Relaxed crystal structures

Ga3Bi5 (I4/mmm), relaxed in r2SCAN+rVV10:
{"group": "I4/mmm", "cell": {"a": 4.209, "c": 25.26}, "sites": [["Ga", "2a", 0, 0, 0], ["Ga", "4e", 0, 0, 0.3832], ["Bi", "2b", 0, 0, 0.5], ["Bi", "4e", 0, 0, 0.1112], ["Bi", "4e", 0, 0, 0.2709]]}

Ga3Bi5 (R3m), relaxed in r2SCAN+rVV10:
{"group": "R3m", "cell": {"a": 4.487, "c": 44.998}, "sites": [["Ga", "3a", 0, 0, 0], ["Ga", "3a", 0, 0, 0.4142], ["Ga", "3a", 0, 0, 0.8284], ["Bi", "3a", 0, 0, 0.3528], ["Bi", "3a", 0, 0, 0.7672], ["Bi", "3a", 0, 0, 0.1837], ["Bi", "3a", 0, 0, 0.5697], ["Bi", "3a", 0, 0, 0.9385]]}

Ga3Bi5 (C2/m), relaxed in r2SCAN+rVV10:
{"group": "C2/m", "cell": {"a": 7.708, "b": 4.503, "c": 135.805, "beta": 90.4}, "sites": [["Ga", "4i", 0.1567, 0, 0.0137], ["Ga", "4i", 0.6556, 0, 0.0027], ["Ga", "4i", 0.3495, 0, 0.0301], ["Ga", "4i", 0.8468, 0, 0.0191], ["Ga", "4i", 0.1608, 0, 0.0465], ["Ga", "4i", 0.6601, 0, 0.0355], ["Ga", "4i", 0.3543, 0, 0.0628], ["Ga", "4i", 0.8512, 0, 0.0519], ["Ga", "4i", 0.1663, 0, 0.0792], ["Ga", "4i", 0.6646, 0, 0.0683], ["Ga", "4i", 0.3494, 0, 0.0958], ["Ga", "4i", 0.8573, 0, 0.0846], ["Ga", "4i", 0.1614, 0.5, 0.1009], ["Ga", "4i", 0.8872, 0, 0.1159], ["Ga", "4i", 0.2118, 0, 0.1139], ["Bi", "4i", 0.7253, 0, 0.1353], ["Bi", "4i", 0.0586, 0, 0.1473], ["Bi", "4i", 0.4116, 0, 0.1651], ["Bi", "4i", 0.7455, 0, 0.1771], ["Bi", "4i", 0.0898, 0, 0.1949], ["Bi", "4i", 0.4248, 0, 0.2069], ["Bi", "4i", 0.7657, 0, 0.2248], ["Bi", "4i", 0.1011, 0, 0.2368], ["Bi", "4i", 0.4405, 0, 0.2547], ["Bi", "4i", 0.7762, 0, 0.2667], ["Bi", "4i", 0.1148, 0, 0.2846], ["Bi", "4i", 0.4507, 0, 0.2966], ["Bi", "4i", 0.7889, 0, 0.3145], ["Bi", "4i", 0.1248, 0, 0.3265], ["Bi", "4i", 0.4629, 0, 0.3444], ["Bi", "4i", 0.7989, 0, 0.3564], ["Bi", "4i", 0.1368, 0, 0.3743], ["Bi", "4i", 0.4728, 0, 0.3863], ["Bi", "4i", 0.8106, 0, 0.4042], ["Bi", "4i", 0.1466, 0, 0.4163], ["Bi", "4i", 0.4844, 0, 0.4342], ["Bi", "4i", 0.8204, 0, 0.4462], ["Bi", "4i", 0.1582, 0, 0.4641], ["Bi", "4i", 0.4942, 0, 0.4761], ["Bi", "4i", 0.832, 0, 0.494]]}

Ga3Bi5 (P2/m), relaxed in r2SCAN+rVV10:
{"group": "P2/m", "cell": {"a": 4.663, "b": 4.547, "c": 87.598, "beta": 90.5}, "sites": [["Ga", "2m", 0.0931, 0, 0.0134], ["Ga", "2n", 0.4098, 0.5, 0.0134], ["Ga", "2m", 0.596, 0, 0.0289], ["Ga", "2n", 0.9124, 0.5, 0.0289], ["Ga", "2m", 0.4178, 0, 0.0557], ["Ga", "2n", 0.1018, 0.5, 0.0557], ["Ga", "2m", 0.9212, 0, 0.0711], ["Ga", "2n", 0.6042, 0.5, 0.0711], ["Ga", "2m", 0.1054, 0, 0.098], ["Ga", "2n", 0.413, 0.5, 0.0978], ["Ga", "2m", 0.6063, 0, 0.1128], ["Ga", "2n", 0.9154, 0.5, 0.1129], ["Bi", "2n", 0.0733, 0.5, 0.1448], ["Bi", "2m", 0.6125, 0, 0.1836], ["Bi", "2n", 0.1535, 0.5, 0.2199], ["Bi", "2m", 0.7028, 0, 0.258], ["Bi", "2n", 0.2473, 0.5, 0.295], ["Bi", "2m", 0.7976, 0, 0.3326], ["Bi", "2n", 0.3476, 0.5, 0.37], ["Bi", "2m", 0.8989, 0, 0.4075], ["Bi", "2n", 0.451, 0.5, 0.445], ["Bi", "2m", 0.0033, 0, 0.4825], ["Bi", "2m", 0.5117, 0, 0.144], ["Bi", "2n", 0.0487, 0.5, 0.182], ["Bi", "2m", 0.5945, 0, 0.2187], ["Bi", "2n", 0.1399, 0.5, 0.2557], ["Bi", "2m", 0.6872, 0, 0.2932], ["Bi", "2n", 0.2369, 0.5, 0.3302], ["Bi", "2m", 0.7877, 0, 0.3677], ["Bi", "2n", 0.3392, 0.5, 0.4051], ["Bi", "2m", 0.8915, 0, 0.4425], ["Bi", "2n", 0.4439, 0.5, 0.48]]}

Ga3Bi5 (P21/m), relaxed in r2SCAN+rVV10:
{"group": "P2_1/m", "cell": {"a": 4.72, "b": 4.563, "c": 21.608, "beta": 90.17}, "sites": [["Ga", "2e", 0.3362, 0.25, 0.0014], ["Ga", "2e", 0.836, 0.25, 0.069], ["Ga", "2e", 0.1516, 0.75, 0.0689], ["Bi", "2e", 0.7135, 0.25, 0.1991], ["Bi", "2e", 0.2819, 0.75, 0.1991], ["Bi", "2e", 0.7836, 0.25, 0.3515], ["Bi", "2e", 0.2129, 0.75, 0.3509], ["Bi", "2e", 0.7164, 0.25, 0.5002]]}

Ga3Bi5 (P21/m), relaxed in r2SCAN+rVV10:
{"group": "P2_1/m", "cell": {"a": 4.681, "b": 4.555, "c": 109.01, "beta": 89.91}, "sites": [["Ga", "2e", 0.3152, 0.25, 0.0016], ["Ga", "2e", 0.7994, 0.25, 0.0135], ["Ga", "2e", 0.1043, 0.75, 0.0146], ["Ga", "2e", 0.629, 0.25, 0.0352], ["Ga", "2e", 0.3282, 0.75, 0.0353], ["Ga", "2e", 0.1295, 0.25, 0.0473], ["Ga", "2e", 0.8258, 0.75, 0.0474], ["Ga", "2e", 0.3224, 0.25, 0.0688], ["Ga", "2e", 0.632, 0.75, 0.0688], ["Ga", "2e", 0.8213, 0.25, 0.081], ["Ga", "2e", 0.1339, 0.75, 0.081], ["Ga", "2e", 0.6231, 0.25, 0.1025], ["Ga", "2e", 0.3158, 0.75, 0.1027], ["Ga", "2e", 0.1235, 0.25, 0.1148], ["Ga", "2e", 0.8137, 0.75, 0.1145], ["Bi", "2e", 0.272, 0.25, 0.1403], ["Bi", "2e", 0.8042, 0.75, 0.1714], ["Bi", "2e", 0.3341, 0.25, 0.2004], ["Bi", "2e", 0.8756, 0.75, 0.231], ["Bi", "2e", 0.4122, 0.25, 0.2605], ["Bi", "2e", -0.0447, 0.75, 0.2907], ["Bi", "2e", 0.4989, 0.25, 0.3206], ["Bi", "2e", 0.0442, 0.75, 0.3507], ["Bi", "2e", 0.5904, 0.25, 0.3807], ["Bi", "2e", 0.1375, 0.75, 0.4108], ["Bi", "2e", 0.6848, 0.25, 0.4408], ["Bi", "2e", 0.2329, 0.75, 0.4709], ["Bi", "2e", 0.7089, 0.75, 0.1395], ["Bi", "2e", 0.2378, 0.25, 0.1704], ["Bi", "2e", 0.7728, 0.75, 0.1996], ["Bi", "2e", 0.31, 0.25, 0.2293], ["Bi", "2e", 0.8495, 0.75, 0.2593], ["Bi", "2e", 0.3918, 0.25, 0.2889], ["Bi", "2e", 0.9363, 0.75, 0.319], ["Bi", "2e", 0.4817, 0.25, 0.3489], ["Bi", "2e", 0.0282, 0.75, 0.3788], ["Bi", "2e", 0.5756, 0.25, 0.4089], ["Bi", "2e", 0.123, 0.75, 0.4389], ["Bi", "2e", 0.6711, 0.25, 0.469], ["Bi", "2e", 0.2192, 0.75, 0.499]]}

Ga3Bi5 (C2/m), relaxed in r2SCAN+rVV10:
{"group": "C2/m", "cell": {"a": 219.265, "b": 4.546, "c": 4.675, "beta": 90.21}, "sites": [["Ga", "4i", 0.2531, 0, 0.5909], ["Ga", "4i", 0.7531, 0, 0.91], ["Ga", "4i", 0.2638, 0, 0.4107], ["Ga", "4i", 0.7638, 0, 0.0933], ["Ga", "4i", 0.27, 0, 0.9115], ["Ga", "4i", 0.7701, 0, 0.5942], ["Ga", "4i", 0.2807, 0, 0.096], ["Ga", "4i", 0.7807, 0, 0.4111], ["Ga", "4i", 0.2868, 0, 0.5972], ["Ga", "4i", 0.787, 0, 0.913], ["Ga", "4i", 0.2974, 0, 0.4014], ["Ga", "4i", 0.7977, 0, 0.1077], ["Ga", "4i", 0.303, 0, 0.8959], ["Ga", "4i", 0.804, 0, 0.611], ["Ga", "4i", 0.8146, 0, 0.4256], ["Bi", "4i", 0.315, 0, 0.0876], ["Bi", "4i", 0.8279, 0, 0.5041], ["Bi", "4i", 0.3437, 0, 0.0437], ["Bi", "4i", 0.858, 0, 0.563], ["Bi", "4i", 0.3733, 0, 0.106], ["Bi", "4i", 0.888, 0, 0.6449], ["Bi", "4i", 0.4031, 0, 0.1907], ["Bi", "4i", 0.918, 0, 0.7388], ["Bi", "4i", 0.433, 0, 0.2897], ["Bi", "4i", 0.948, 0, 0.8415], ["Bi", "4i", 0.463, 0, 0.395], ["Bi", "4i", 0.978, 0, 0.949], ["Bi", "4i", 0.493, 0, 0.5033], ["Bi", "4i", 0.3286, 0, -0.0636], ["Bi", "4i", 0.8428, 0, 0.4788], ["Bi", "4i", 0.3578, 0, 0.0014], ["Bi", "4i", 0.8723, 0, 0.5424], ["Bi", "4i", 0.3874, 0, 0.0827], ["Bi", "4i", 0.9021, 0, 0.6283], ["Bi", "4i", 0.4171, 0, 0.1769], ["Bi", "4i", 0.932, 0, 0.728], ["Bi", "4i", 0.447, 0, 0.28], ["Bi", "4i", 0.962, 0, 0.8336], ["Bi", "4i", 0.477, 0, 0.3877], ["Bi", "4i", 0.992, 0, 0.942]]}

GaBi (F-43m), no spin, relaxed in r2SCAN+rVV10:
{"group": "F-43m", "cell": {"a": 6.318}, "sites": [["Ga", "4a", 0, 0, 0], ["Bi", "4c", 0.25, 0.25, 0.25]]}

Ga3Bi5 (P3m1), relaxed in r2SCAN+rVV10:
{"group": "P3m1", "cell": {"a": 4.478, "c": 150.046}, "sites": [["Ga", "1c", "2/3", "1/3", 0], ["Ga", "1b", "1/3", "2/3", 0.0245], ["Ga", "1c", "2/3", "1/3", 0.0488], ["Ga", "1a", 0, 0, 0.073], ["Ga", "1b", "1/3", "2/3", 0.0973], ["Ga", "1c", "2/3", "1/3", 0.1215], ["Ga", "1a", 0, 0, 0.1458], ["Ga", "1b", "1/3", "2/3", 0.1701], ["Ga", "1c", "2/3", "1/3", 0.1943], ["Ga", "1a", 0, 0, 0.2186], ["Ga", "1b", "1/3", "2/3", 0.2429], ["Ga", "1c", "2/3", "1/3", 0.2671], ["Ga", "1a", 0, 0, 0.2914], ["Ga", "1b", "1/3", "2/3", 0.3156], ["Ga", "1c", "2/3", "1/3", 0.3399], ["Ga", "1a", 0, 0, 0.3642], ["Ga", "1b", "1/3", "2/3", 0.3884], ["Ga", "1c", "2/3", "1/3", 0.4127], ["Ga", "1a", 0, 0, 0.437], ["Ga", "1b", "1/3", "2/3", 0.4612], ["Ga", "1c", "2/3", "1/3", 0.4855], ["Ga", "1a", 0, 0, 0.5097], ["Ga", "1b", "1/3", "2/3", 0.534], ["Ga", "1c", "2/3", "1/3", 0.5583], ["Ga", "1a", 0, 0, 0.5825], ["Ga", "1b", "1/3", "2/3", 0.6068], ["Ga", "1c", "2/3", "1/3", 0.6311], ["Ga", "1a", 0, 0, 0.6554], ["Ga", "1b", "1/3", "2/3", 0.6797], ["Ga", "1c", "2/3", "1/3", 0.7041], ["Bi", "1b", "1/3", "2/3", 0.0059], ["Bi", "1c", "2/3", "1/3", 0.0305], ["Bi", "1a", 0, 0, 0.0547], ["Bi", "1b", "1/3", "2/3", 0.079], ["Bi", "1c", "2/3", "1/3", 0.1033], ["Bi", "1a", 0, 0, 0.1276], ["Bi", "1b", "1/3", "2/3", 0.1518], ["Bi", "1c", "2/3", "1/3", 0.1761], ["Bi", "1a", 0, 0, 0.2004], ["Bi", "1b", "1/3", "2/3", 0.2246], ["Bi", "1c", "2/3", "1/3", 0.2489], ["Bi", "1a", 0, 0, 0.2731], ["Bi", "1b", "1/3", "2/3", 0.2974], ["Bi", "1c", "2/3", "1/3", 0.3217], ["Bi", "1a", 0, 0, 0.3459], ["Bi", "1b", "1/3", "2/3", 0.3702], ["Bi", "1c", "2/3", "1/3", 0.3945], ["Bi", "1a", 0, 0, 0.4187], ["Bi", "1b", "1/3", "2/3", 0.443], ["Bi", "1c", "2/3", "1/3", 0.4672], ["Bi", "1a", 0, 0, 0.4915], ["Bi", "1b", "1/3", "2/3", 0.5158], ["Bi", "1c", "2/3", "1/3", 0.54], ["Bi", "1a", 0, 0, 0.5643], ["Bi", "1b", "1/3", "2/3", 0.5885], ["Bi", "1c", "2/3", "1/3", 0.6128], ["Bi", "1a", 0, 0, 0.6371], ["Bi", "1b", "1/3", "2/3", 0.6614], ["Bi", "1c", "2/3", "1/3", 0.6858], ["Bi", "1a", 0, 0, 0.7107], ["Bi", "1b", "1/3", "2/3", 0.7272], ["Bi", "1c", "2/3", "1/3", 0.7382], ["Bi", "1a", 0, 0, 0.7545], ["Bi", "1b", "1/3", "2/3", 0.7655], ["Bi", "1c", "2/3", "1/3", 0.7817], ["Bi", "1a", 0, 0, 0.7926], ["Bi", "1b", "1/3", "2/3", 0.8087], ["Bi", "1c", "2/3", "1/3", 0.8196], ["Bi", "1a", 0, 0, 0.8358], ["Bi", "1b", "1/3", "2/3", 0.8467], ["Bi", "1c", "2/3", "1/3", 0.8629], ["Bi", "1a", 0, 0, 0.8737], ["Bi", "1b", "1/3", "2/3", 0.8899], ["Bi", "1c", "2/3", "1/3", 0.9008], ["Bi", "1a", 0, 0, 0.9168], ["Bi", "1b", "1/3", "2/3", 0.9277], ["Bi", "1c", "2/3", "1/3", 0.9437], ["Bi", "1a", 0, 0, 0.9546], ["Bi", "1b", "1/3", "2/3", 0.9706], ["Bi", "1c", "2/3", "1/3", 0.9813]]}

Ga3Bi5 (Pmn21), relaxed in r2SCAN+rVV10:
{"group": "Pmn2_1", "cell": {"a": 4.468, "b": 90.562, "c": 6.419}, "sites": [["Ga", "2a", 0, 0.0122, -0.0356], ["Ga", "2a", 0, -0.0367, -0.0356], ["Ga", "2a", 0, 0.0612, -0.0356], ["Ga", "2a", 0, -0.0857, -0.0356], ["Ga", "2a", 0, 0.1102, -0.0356], ["Ga", "2a", 0, -0.1347, -0.0356], ["Ga", "2a", 0, 0.1592, -0.0355], ["Ga", "2a", 0, -0.1838, -0.0356], ["Ga", "2a", 0, 0.2082, -0.0355], ["Ga", "2a", 0, -0.2328, -0.0359], ["Ga", "2a", 0, 0.2571, -0.0353], ["Ga", "2a", 0, -0.282, -0.036], ["Ga", "2a", 0, 0.3059, -0.035], ["Ga", "2a", 0, -0.3314, -0.0396], ["Ga", "2a", 0, 0.3519, 0], ["Bi", "2a", 0, -0.0123, 0.7132], ["Bi", "2a", 0, 0.0367, 0.7133], ["Bi", "2a", 0, -0.0612, 0.7133], ["Bi", "2a", 0, 0.0857, 0.7133], ["Bi", "2a", 0, -0.1102, 0.7134], ["Bi", "2a", 0, 0.1347, 0.7133], ["Bi", "2a", 0, -0.1593, 0.7134], ["Bi", "2a", 0, 0.1837, 0.7133], ["Bi", "2a", 0, -0.2083, 0.7135], ["Bi", "2a", 0, 0.2326, 0.7132], ["Bi", "2a", 0, -0.2574, 0.7136], ["Bi", "2a", 0, 0.2815, 0.7129], ["Bi", "2a", 0, -0.3065, 0.7135], ["Bi", "2a", 0, 0.3301, 0.7081], ["Bi", "2a", 0, -0.3574, 0.7424], ["Bi", "2a", 0, 0.3871, 0.3224], ["Bi", "2a", 0, 0.38, 0.7873], ["Bi", "2a", 0, -0.4104, 0.8068], ["Bi", "2a", 0, -0.4029, 0.341], ["Bi", "2a", 0, 0.4397, 0.3505], ["Bi", "2a", 0, 0.4323, 0.813], ["Bi", "2a", 0, -0.463, 0.8149], ["Bi", "2a", 0, -0.4556, 0.3517], ["Bi", "2a", 0, 0.4921, 0.3554], ["Bi", "2a", 0, 0.4846, 0.8176]]}

Ga3Bi5 (P-3m1), relaxed in r2SCAN+rVV10:
{"group": "P-3m1", "cell": {"a": 4.466, "c": 150.162}, "sites": [["Ga", "2c", 0, 0, 0.0082], ["Ga", "2d", "1/3", "2/3", 0.0326], ["Ga", "2d", "1/3", "2/3", -0.057], ["Ga", "2c", 0, 0, 0.0813], ["Ga", "2d", "1/3", "2/3", 0.1056], ["Ga", "2d", "1/3", "2/3", -0.1299], ["Ga", "2c", 0, 0, 0.1542], ["Ga", "2d", "1/3", "2/3", 0.1785], ["Ga", "2d", "1/3", "2/3", -0.2027], ["Ga", "2c", 0, 0, 0.227], ["Ga", "2d", "1/3", "2/3", 0.2513], ["Ga", "2d", "1/3", "2/3", -0.2756], ["Ga", "2c", 0, 0, 0.2999], ["Ga", "2d", "1/3", "2/3", 0.3243], ["Ga", "2d", "1/3", "2/3", -0.3487], ["Bi", "2d", "1/3", "2/3", 0.0145], ["Bi", "2d", "1/3", "2/3", -0.0388], ["Bi", "2c", 0, 0, 0.0631], ["Bi", "2d", "1/3", "2/3", 0.0874], ["Bi", "2d", "1/3", "2/3", -0.1117], ["Bi", "2c", 0, 0, 0.136], ["Bi", "2d", "1/3", "2/3", 0.1602], ["Bi", "2d", "1/3", "2/3", -0.1845], ["Bi", "2c", 0, 0, 0.2088], ["Bi", "2d", "1/3", "2/3", 0.2331], ["Bi", "2d", "1/3", "2/3", -0.2574], ["Bi", "2c", 0, 0, 0.2817], ["Bi", "2d", "1/3", "2/3", 0.306], ["Bi", "2d", "1/3", "2/3", -0.3304], ["Bi", "2c", 0, 0, 0.3554], ["Bi", "2d", "1/3", "2/3", 0.3719], ["Bi", "2d", "1/3", "2/3", -0.383], ["Bi", "2c", 0, 0, 0.3993], ["Bi", "2d", "1/3", "2/3", 0.4103], ["Bi", "2d", "1/3", "2/3", -0.4266], ["Bi", "2c", 0, 0, 0.4375], ["Bi", "2d", "1/3", "2/3", 0.4537], ["Bi", "2d", "1/3", "2/3", -0.4647], ["Bi", "2c", 0, 0, 0.4809], ["Bi", "2d", "1/3", "2/3", 0.4919]]}

Ga3Bi5 (Pmna), relaxed in r2SCAN+rVV10:
{"group": "Pmna", "cell": {"a": 4.531, "b": 87.093, "c": 4.692}, "sites": [["Ga", "4h", 0, 0.0135, 0.0908], ["Ga", "4h", 0, 0.0291, 0.5907], ["Ga", "4h", 0, 0.0561, 0.409], ["Ga", "4h", 0, 0.0717, 0.9097], ["Ga", "4h", 0, 0.0987, 0.0934], ["Ga", "4h", 0, 0.114, 0.5932], ["Bi", "4h", 0, 0.1455, 0.4683], ["Bi", "4h", 0, 0.185, 0.534], ["Bi", "4h", 0, 0.221, 0.4688], ["Bi", "4h", 0, 0.259, 0.5345], ["Bi", "4h", 0, 0.2957, 0.4672], ["Bi", "4h", 0, 0.333, 0.5335], ["Bi", "4h", 0, 0.37, 0.4664], ["Bi", "4h", 0, 0.4073, 0.5334], ["Bi", "4h", 0, 0.4442, 0.4664], ["Bi", "4h", 0, 0.4815, 0.5335]]}

Ga3Bi5 (C2/m), no spin, relaxed in r2SCAN+rVV10:
{"group": "C2/m", "cell": {"a": 7.695, "b": 4.505, "c": 108.386, "beta": 92.24}, "sites": [["Ga", "4i", 0.1569, 0, 0.0034], ["Ga", "4i", 0.6646, 0, 0.0171], ["Ga", "4i", 0.3579, 0, 0.024], ["Ga", "4i", 0.866, 0, 0.0376], ["Ga", "4i", 0.1797, 0, 0.0446], ["Ga", "4i", 0.6878, 0, 0.0582], ["Ga", "4i", 0.3809, 0, 0.065], ["Ga", "4i", 0.889, 0, 0.0786], ["Ga", "4i", 0.2017, 0, 0.0856], ["Ga", "4i", 0.7199, 0, 0.0994], ["Ga", "4i", 0.4089, 0, 0.1058], ["Ga", "4i", 0.9033, 0, 0.1203], ["Bi", "4i", 0.2357, 0, 0.1311], ["Bi", "4i", 0.5981, 0, 0.1541], ["Bi", "4i", 0.9402, 0, 0.1693], ["Bi", "4i", 0.2936, 0, 0.1919], ["Bi", "4i", 0.6363, 0, 0.207], ["Bi", "4i", 0.9864, 0, 0.2295], ["Bi", "4i", 0.3293, 0, 0.2446], ["Bi", "4i", 0.6785, 0, 0.2671], ["Bi", "4i", 0.0214, 0, 0.2822], ["Bi", "4i", 0.3703, 0, 0.3047], ["Bi", "4i", 0.7132, 0, 0.3198], ["Bi", "4i", 0.062, 0, 0.3423], ["Bi", "4i", 0.4049, 0, 0.3573], ["Bi", "4i", 0.7536, 0, 0.3798], ["Bi", "4i", 0.0966, 0, 0.3949], ["Bi", "4i", 0.4453, 0, 0.4174], ["Bi", "4i", 0.7882, 0, 0.4324], ["Bi", "4i", 0.1369, 0, 0.4549], ["Bi", "4i", 0.4799, 0, 0.47], ["Bi", "4i", 0.8285, 0, 0.4925]]}
